Relaxed surfaces of YCoAl (Pnma)

Miller indices refer to the conventional cell with roughly a = 7.3 Å, b = 4.5 Å, c = 6.7 Å. A slab's termination, or an adsorbate's site, needn't be the most stable one. Unless it was free, the lattice is the bulk crystal's, which may come from another functional.

A (101) slab (8 Al, 8 Co and 8 Y atoms), relaxed in RPBE:
24
Lattice="4.5235 0 0 0 9.9378 0 0 0 23.6132" pbc="T T F"
Y 3.393 0.79 7.724
Y 1.131 5.317 7.889
Al 3.393 7.573 7.874
Co 1.131 2.481 8.537
Co 1.131 8.032 8.802
Al 3.393 3.517 8.88
Co 3.393 5.89 9.612
Al 1.131 0.429 9.744
Co 3.393 1.474 10.375
Al 1.131 6.521 10.745
Y 3.393 8.568 10.719
Y 1.131 3.288 11.01
Y 3.393 5.401 12.603
Y 1.131 0.121 12.894
Al 3.393 2.168 12.868
Co 1.131 7.215 13.238
Al 3.393 8.26 13.869
Co 1.131 2.799 14.001
Al 1.131 5.173 14.733
Co 3.393 0.657 14.811
Co 3.393 6.208 15.077
Al 1.131 1.116 15.74
Y 3.393 3.372 15.725
Y 1.131 7.9 15.889

A (101) slab with N added as an adsorbate (16 Al, 16 Co, 1 N and 16 Y atoms), relaxed in RPBE with the first 24 atoms held:
49
Lattice="9.047 0 0 0 9.9378 0 0 0 23.6132" pbc="T T F"
Y 3.393 0.79 6.474
Y 7.916 0.79 6.474
Y 1.131 5.317 6.639
Y 5.654 5.317 6.639
Al 3.393 7.573 6.624
Al 7.916 7.573 6.624
Co 1.131 2.481 7.287
Co 5.654 2.481 7.287
Al 3.393 3.517 7.63
Al 7.916 3.517 7.63
Co 1.131 8.032 7.552
Co 5.654 8.032 7.552
Co 3.393 5.89 8.362
Co 7.916 5.89 8.362
Al 1.131 0.429 8.494
Al 5.654 0.429 8.494
Co 3.393 1.474 9.125
Co 7.916 1.474 9.125
Al 1.131 6.521 9.495
Al 5.654 6.521 9.495
Y 3.393 8.568 9.469
Y 7.916 8.568 9.469
Y 1.131 3.288 9.76
Y 5.654 3.288 9.76
Y 3.322 5.385 11.434
Y 7.987 5.385 11.434
Y 5.654 0.164 11.627
Y 1.131 0.181 11.681
Al 3.381 2.216 11.651
Al 7.928 2.216 11.651
Co 1.131 7.246 12.034
Co 5.654 7.231 11.996
Co 1.131 2.932 12.611
Al 3.411 8.273 12.611
Al 7.898 8.273 12.611
Co 5.654 2.819 12.698
Al 5.654 5.187 13.459
Co 3.399 0.667 13.556
Co 7.91 0.667 13.556
Al 1.131 5.179 13.839
Co 3.406 6.247 13.852
Co 7.902 6.247 13.852
Al 5.654 1.129 14.467
Al 1.131 1.35 14.48
Y 3.393 3.398 14.609
Y 7.916 3.398 14.609
Y 5.654 7.909 14.646
Y 1.131 8.09 14.604
N 1.131 3.326 14.698

A (101) slab with N added as an adsorbate (16 Al, 16 Co, 1 N and 16 Y atoms), relaxed in RPBE with the first 24 atoms held:
49
Lattice="9.047 0 0 0 9.9378 0 0 0 23.6132" pbc="T T F"
Y 3.393 0.79 6.474
Y 7.916 0.79 6.474
Y 1.131 5.317 6.639
Y 5.654 5.317 6.639
Al 3.393 7.573 6.624
Al 7.916 7.573 6.624
Co 1.131 2.481 7.287
Co 5.654 2.481 7.287
Al 3.393 3.517 7.63
Al 7.916 3.517 7.63
Co 1.131 8.032 7.552
Co 5.654 8.032 7.552
Co 3.393 5.89 8.362
Co 7.916 5.89 8.362
Al 1.131 0.429 8.494
Al 5.654 0.429 8.494
Co 3.393 1.474 9.125
Co 7.916 1.474 9.125
Al 1.131 6.521 9.495
Al 5.654 6.521 9.495
Y 3.393 8.568 9.469
Y 7.916 8.568 9.469
Y 1.131 3.288 9.76
Y 5.654 3.288 9.76
Y 3.415 5.433 11.331
Y 7.901 5.401 11.314
Y 1.146 0.104 11.636
Y 5.635 0.113 11.648
Al 7.906 2.146 11.61
Al 3.374 2.216 11.669
Co 1.117 7.171 11.968
Co 5.645 7.209 11.982
Al 7.941 8.25 12.617
Co 5.636 2.783 12.742
Al 3.38 8.288 12.687
Co 1.1 2.688 12.792
Al 1.06 5.047 13.409
Al 5.651 5.134 13.441
Co 3.351 0.677 13.549
Co 7.853 0.634 13.563
Co 7.89 6.171 13.767
Co 3.58 6.269 13.866
Al 1.082 0.974 14.516
Al 5.572 1.108 14.486
Y 7.866 3.297 14.467
Y 3.22 3.416 14.621
Y 5.734 7.898 14.625
Y 1.088 7.594 14.758
N 2.294 5.555 14.874

A (101) slab with N added as an adsorbate (16 Al, 16 Co, 1 N and 16 Y atoms), relaxed in RPBE with the first 24 atoms held:
49
Lattice="9.047 0 0 0 9.9378 0 0 0 23.6132" pbc="T T F"
Y 3.393 0.79 6.474
Y 7.916 0.79 6.474
Y 1.131 5.317 6.639
Y 5.654 5.317 6.639
Al 3.393 7.573 6.624
Al 7.916 7.573 6.624
Co 1.131 2.481 7.287
Co 5.654 2.481 7.287
Al 3.393 3.517 7.63
Al 7.916 3.517 7.63
Co 1.131 8.032 7.552
Co 5.654 8.032 7.552
Co 3.393 5.89 8.362
Co 7.916 5.89 8.362
Al 1.131 0.429 8.494
Al 5.654 0.429 8.494
Co 3.393 1.474 9.125
Co 7.916 1.474 9.125
Al 1.131 6.521 9.495
Al 5.654 6.521 9.495
Y 3.393 8.568 9.469
Y 7.916 8.568 9.469
Y 1.131 3.288 9.76
Y 5.654 3.288 9.76
Y 3.393 5.393 11.408
Y 7.916 5.419 11.398
Y 1.096 0.177 11.634
Y 5.689 0.177 11.634
Al 7.916 2.231 11.625
Al 3.393 2.149 11.693
Co 1.111 7.273 11.952
Co 5.674 7.273 11.952
Al 3.393 8.255 12.481
Al 7.916 8.31 12.613
Co 1.13 2.905 12.739
Co 5.655 2.905 12.739
Al 1.16 5.319 13.545
Al 5.625 5.319 13.545
Co 7.916 0.739 13.556
Co 7.916 6.269 13.823
Co 3.393 0.417 13.86
Co 3.393 6.376 13.903
Al 1.1 1.299 14.492
Al 5.685 1.299 14.492
Y 3.393 3.494 14.453
Y 7.916 3.517 14.485
N 3.393 8.461 14.47
Y 1.191 8.16 14.663
Y 5.594 8.16 14.663

A (101) slab (16 Al, 16 Co and 16 Y atoms), relaxed in RPBE with the first 24 atoms held:
48
Lattice="9.047 0 0 0 9.9378 0 0 0 23.6132" pbc="T T F"
Y 3.393 0.79 6.474
Y 7.916 0.79 6.474
Y 1.131 5.317 6.639
Y 5.654 5.317 6.639
Al 3.393 7.573 6.624
Al 7.916 7.573 6.624
Co 1.131 2.481 7.287
Co 5.654 2.481 7.287
Al 3.393 3.517 7.63
Al 7.916 3.517 7.63
Co 1.131 8.032 7.552
Co 5.654 8.032 7.552
Co 3.393 5.89 8.362
Co 7.916 5.89 8.362
Al 1.131 0.429 8.494
Al 5.654 0.429 8.494
Co 3.393 1.474 9.125
Co 7.916 1.474 9.125
Al 1.131 6.521 9.495
Al 5.654 6.521 9.495
Y 3.393 8.568 9.469
Y 7.916 8.568 9.469
Y 1.131 3.288 9.76
Y 5.654 3.288 9.76
Y 3.39 5.404 11.354
Y 7.919 5.404 11.354
Y 1.131 0.12 11.646
Y 5.654 0.122 11.644
Al 3.39 2.17 11.621
Al 7.919 2.17 11.621
Co 1.131 7.214 11.992
Co 5.654 7.212 11.99
Al 3.394 8.263 12.621
Al 7.914 8.263 12.621
Co 1.131 2.801 12.752
Co 5.654 2.796 12.75
Al 1.131 5.17 13.488
Al 5.654 5.168 13.476
Co 3.393 0.659 13.561
Co 7.916 0.659 13.561
Co 3.392 6.209 13.83
Co 7.916 6.209 13.83
Al 1.131 1.117 14.486
Al 5.654 1.113 14.49
Y 3.395 3.372 14.478
Y 7.914 3.372 14.478
Y 1.131 7.899 14.639
Y 5.654 7.894 14.641
